Relaxed structures: R-3m Bi(0001) on Fm-3m Ag(111)

3 cells of Bi(0001) on 7 of Ag(111), with [1-100] along [2-31]; the film is strained by −2.5% and −2.5% in the plane and +3.7% along its normal. The learned potential PET-MAD placed the film on the substrate, for up to three pairs of terminations. DFT then relaxed up to 6 Å on each side of the interface, with the rest of the substrate held and the rest of the film rigid, and the same atoms of each slab alone.

The interface (Ag35Bi18), relaxed in r2SCAN+rVV10:
53
Lattice="-1.4434 7.5003 0 -5.7737 -5.0002 0 0 0 35.84" pbc="T T F"
Ag -5.772 -3.334 6.877
Ag -4.329 -0.834 6.877
Ag -1.442 -0.834 6.877
Ag -5.772 1.666 6.877
Ag -2.886 1.666 6.877
Ag -4.329 4.166 6.877
Ag -1.442 4.166 6.877
Ag -4.329 -2.504 9.236
Ag -5.773 -0.004 9.236
Ag -2.886 -0.004 9.236
Ag -4.329 2.496 9.236
Ag -1.442 2.496 9.236
Ag -2.886 4.996 9.236
Ag -1.442 7.497 9.236
Ag -5.774 -1.667 11.585
Ag -2.887 -1.667 11.585
Ag -4.33 0.833 11.585
Ag -1.443 0.833 11.585
Ag -5.774 3.333 11.585
Ag -2.887 3.333 11.585
Ag -1.443 5.834 11.585
Ag -5.773 -3.337 13.925
Ag -4.329 -0.817 13.93
Ag -1.439 -0.814 13.923
Ag -5.776 1.666 13.939
Ag -2.875 1.678 13.928
Ag -4.326 4.169 13.909
Ag -1.42 4.166 13.927
Ag -4.306 -2.477 16.229
Ag -2.884 4.993 16.2
Ag -5.771 0.008 16.328
Ag -2.873 -0.003 16.285
Ag -7.209 2.502 16.315
Ag -4.336 2.525 16.253
Ag -1.446 2.505 16.302
Bi -5.407 -2.913 18.893
Bi -3.936 1.231 18.881
Bi -2.461 5.452 18.964
Bi -5.838 -0.422 20.614
Bi -1.54 0.444 20.626
Bi -4.423 3.746 20.583
Bi -3.465 -1.244 23.08
Bi -6.356 2.102 23.073
Bi -2.034 2.938 23.08
Bi -5.393 -2.904 24.753
Bi -3.949 1.263 24.753
Bi -2.506 5.43 24.753
Bi -5.883 -0.402 27.35
Bi -1.552 0.431 27.35
Bi -4.439 3.765 27.35
Bi -3.475 -1.235 29.005
Bi -6.362 2.098 29.005
Bi -2.031 2.932 29.005

The strained slab of R-3m Bi(0001) alone (Bi18), relaxed in r2SCAN+rVV10:
18
Lattice="-1.4434 7.5003 0 -5.7737 -5.0002 0 0 0 24" pbc="T T F"
Bi -5.385 -2.892 6.918
Bi -3.942 1.277 6.916
Bi -2.497 5.442 6.919
Bi -5.864 -0.391 8.579
Bi -1.537 0.443 8.579
Bi -4.422 3.776 8.578
Bi -3.46 -1.229 11.183
Bi -6.347 2.105 11.183
Bi -2.017 2.938 11.182
Bi -5.384 -2.894 12.831
Bi -3.94 1.273 12.831
Bi -2.497 5.44 12.831
Bi -5.873 -0.392 15.428
Bi -1.543 0.441 15.428
Bi -4.43 3.775 15.428
Bi -3.465 -1.225 17.084
Bi -6.352 2.108 17.084
Bi -2.022 2.942 17.084
